Crystal record: Ag2HgGeTeS3 (P1)

Ag2HgGeTeS3 was modelled from Ag2HgGeTe4 (I-4; itself a constructed crystal) by replacing 75% of the Te by S in an ordered pattern.

Method
Structure relaxed by r2SCAN in the program VASP. Also run on that structure: G0W0@r2SCAN (VASP).

Computing times, on virtual CPUs of a shared Intel Xeon server
Method | k-points | One run
r2SCAN (VASP) | 5×5×5 | not given
r2SCAN (GPAW) | 5×5×5 | 6.8 min on 8 CPUs
PBE0 (VASP) | 3×3×3 | not given
HSE06 (VASP) | 3×3×3 | not given
G0W0@r2SCAN (VASP) | 3×3×3 | not given
evGW@r2SCAN (VASP) | 2×2×2 | not given
One run is the wall time to compute the 8-atom cell from scratch, at fixed geometry with those k-points, plus any analysis of its bands, orbitals and charges, which differs between methods.

The G0W0@r2SCAN gap is rough, as its basis and k-mesh aren't fully converged. Spin-orbit coupling is left out of the properties listed below, though the crystal holds Hg and Te. The formation energy's elemental references include the S8 molecule.

Structure
The crystal is triclinic (P1). Its primitive cell in JSON:
{"lattice_angstrom": [[-2.9554, 2.9076, 5.5779], [3.1034, -2.9765, 5.6868], [2.9422, 2.9644, -5.6126]], "species": ["Ge", "Ag", "Ag", "S", "S", "S", "Te", "Hg"], "fractional": [[0.7294, 0.2661, 0.4837], [0.0414, 0.0137, 0.107], [0.2266, 0.7369, 0.4413], [0.6274, 0.1253, 0.0302], [0.0834, 0.5762, 0.9106], [0.3984, 0.3828, 0.492], [0.8713, 0.9205, 0.5474], [0.5221, 0.4785, 0.9879]]}

Stability
At 0 K, the machine-learned potential PET-OMAD-S finds no imaginary vibration in a supercell of 64 atoms. Its r2SCAN energy of mixing from Ag2HgGeTe4 and Ag2HgGeS4 in the I-4 structure is +16 meV/atom.

Properties
Band gap (eV): r2SCAN gives 0.77, G0W0@r2SCAN gives 1.26
Formation energy (eV/atom): r2SCAN gives −0.239
Volume per atom (Å³): r2SCAN gives 24.99
Harmonic-mean electron mass (m_e): r2SCAN gives 0.121

In r2SCAN the gap is direct; the valence edge is mainly S p and Ag d. evGW@r2SCAN tends to overestimate gaps. The self-consistent evGW@r2SCAN in the program VASP gives a band gap of 1.29 eV. PBE0 typically makes a semiconductor's gap 0.5 eV too wide. The hybrid PBE0 in the program VASP disagrees on the band gap, giving 1.98 eV. PBEsol in the program GPAW disagrees on the band gap, giving 0.29 eV.